Relaxed crystal structures

NaCaSb (P4/nmm), relaxed in r2SCAN+rVV10:
{"group": "P4/nmm", "origin": 2, "cell": {"a": 5.147, "c": 7.779}, "sites": [["Ca", "2a", 0.75, 0.25, 0], ["Sb", "2c", 0.25, 0.25, 0.2265], ["Na", "2c", 0.25, 0.25, 0.6214]]}

KCa5Sb3 (P4/nmm), relaxed in r2SCAN+rVV10:
{"group": "P4/nmm", "origin": 2, "cell": {"a": 4.849, "c": 25.4}, "sites": [["Ca", "2a", 0.75, 0.25, 0], ["Sb", "2c", 0.25, 0.25, 0.0766], ["K", "2c", 0.25, 0.25, 0.8798], ["Sb", "2c", 0.25, 0.25, 0.7504], ["Ca", "2c", 0.25, 0.25, 0.2211], ["Ca", "4f", 0.75, 0.25, 0.3367], ["Sb", "2c", 0.25, 0.25, 0.575], ["Ca", "2c", 0.25, 0.25, 0.4515]]}

KCa13Sb7 (P4/nmm), relaxed in r2SCAN+rVV10:
{"group": "P4/nmm", "origin": 2, "cell": {"a": 4.774, "c": 58.894}, "sites": [["Ca", "2a", 0.75, 0.25, 0], ["Sb", "2c", 0.25, 0.25, 0.0336], ["K", "2c", 0.25, 0.25, 0.9473], ["Sb", "2c", 0.25, 0.25, 0.8913], ["Ca", "2c", 0.25, 0.25, 0.0965], ["Ca", "4f", 0.75, 0.25, 0.1466], ["Sb", "2c", 0.25, 0.25, 0.815], ["Ca", "2c", 0.25, 0.25, 0.1964], ["Ca", "2c", 0.25, 0.25, 0.7615], ["Sb", "2c", 0.25, 0.25, 0.2499], ["Ca", "4f", 0.75, 0.25, 0.2881], ["Sb", "2c", 0.25, 0.25, 0.3263], ["Ca", "2c", 0.25, 0.25, 0.6623], ["Ca", "2c", 0.25, 0.25, 0.3797], ["Sb", "2c", 0.25, 0.25, 0.6088], ["Ca", "4f", 0.75, 0.25, 0.4294], ["Sb", "2c", 0.25, 0.25, 0.5324], ["Ca", "2c", 0.25, 0.25, 0.479]]}

KCa15Sb8 (P4mm), relaxed in r2SCAN+rVV10:
{"group": "P4mm", "cell": {"a": 4.752, "c": 33.66}, "sites": [["Ca", "2c", 0.5, 0, 0], ["Ca", "2c", 0.5, 0, 0.2499], ["Ca", "2c", 0.5, 0, 0.4975], ["Ca", "2c", 0.5, 0, 0.7458], ["Ca", "1a", 0, 0, 0.0895], ["Ca", "1b", 0.5, 0.5, 0.1629], ["Ca", "1b", 0.5, 0.5, 0.337], ["Ca", "1a", 0, 0, 0.4106], ["Ca", "1a", 0, 0, 0.5846], ["Ca", "1b", 0.5, 0.5, 0.6582], ["Ca", "1b", 0.5, 0.5, 0.8364], ["K", "1a", 0, 0, 0.909], ["Sb", "1b", 0.5, 0.5, 0.0686], ["Sb", "1a", 0, 0, 0.1826], ["Sb", "1a", 0, 0, 0.3166], ["Sb", "1b", 0.5, 0.5, 0.4301], ["Sb", "1b", 0.5, 0.5, 0.5642], ["Sb", "1a", 0, 0, 0.6778], ["Sb", "1a", 0, 0, 0.8107], ["Sb", "1b", 0.5, 0.5, 0.9385]]}

KCa11Sb6 (P4/nmm), relaxed in r2SCAN+rVV10:
{"group": "P4/nmm", "origin": 2, "cell": {"a": 4.759, "c": 50.88}, "sites": [["K", "2c", 0.25, 0.25, 0.0227], ["Sb", "2c", 0.25, 0.25, 0.9511], ["Ca", "4f", 0.75, 0.25, 0.0885], ["Sb", "2c", 0.25, 0.25, 0.8651], ["Ca", "2c", 0.25, 0.25, 0.1483], ["Ca", "2c", 0.25, 0.25, 0.8031], ["Sb", "2c", 0.25, 0.25, 0.2102], ["Ca", "4f", 0.75, 0.25, 0.2544], ["Sb", "2c", 0.25, 0.25, 0.2988], ["Ca", "2c", 0.25, 0.25, 0.6881], ["Ca", "2c", 0.25, 0.25, 0.3606], ["Sb", "2c", 0.25, 0.25, 0.6261], ["Ca", "4f", 0.75, 0.25, 0.4181], ["Sb", "2c", 0.25, 0.25, 0.5375], ["Ca", "2c", 0.25, 0.25, 0.4757]]}

KCa11Sb6 (I4/mmm), relaxed in r2SCAN+rVV10:
{"group": "I4/mmm", "cell": {"a": 4.782, "c": 101.068}, "sites": [["K", "4e", 0, 0, 0.2193], ["Ca", "4c", 0, 0.5, 0], ["Ca", "4d", 0, 0.5, 0.25], ["Ca", "4e", 0, 0, 0.0534], ["Ca", "4e", 0, 0, 0.1112], ["Ca", "4e", 0, 0, 0.3062], ["Ca", "4e", 0, 0, 0.3644], ["Ca", "4e", 0, 0, 0.4711], ["Ca", "8g", 0, 0.5, 0.0823], ["Ca", "8g", 0, 0.5, 0.1646], ["Sb", "4e", 0, 0, 0.0222], ["Sb", "4e", 0, 0, 0.1423], ["Sb", "4e", 0, 0, 0.1867], ["Sb", "4e", 0, 0, 0.2695], ["Sb", "4e", 0, 0, 0.3955], ["Sb", "4e", 0, 0, 0.44]]}

NaCa11Sb6 (P4/nmm), relaxed in r2SCAN+rVV10:
{"group": "P4/nmm", "origin": 2, "cell": {"a": 4.737, "c": 50.179}, "sites": [["Na", "2c", 0.25, 0.25, 0.0206], ["Sb", "2c", 0.25, 0.25, 0.9582], ["Ca", "4f", 0.75, 0.25, 0.0821], ["Sb", "2c", 0.25, 0.25, 0.8708], ["Ca", "2c", 0.25, 0.25, 0.1428], ["Ca", "2c", 0.25, 0.25, 0.8079], ["Sb", "2c", 0.25, 0.25, 0.2057], ["Ca", "4f", 0.75, 0.25, 0.2506], ["Sb", "2c", 0.25, 0.25, 0.2957], ["Ca", "2c", 0.25, 0.25, 0.691], ["Ca", "2c", 0.25, 0.25, 0.3584], ["Sb", "2c", 0.25, 0.25, 0.6281], ["Ca", "4f", 0.75, 0.25, 0.4169], ["Sb", "2c", 0.25, 0.25, 0.5381], ["Ca", "2c", 0.25, 0.25, 0.4753]]}
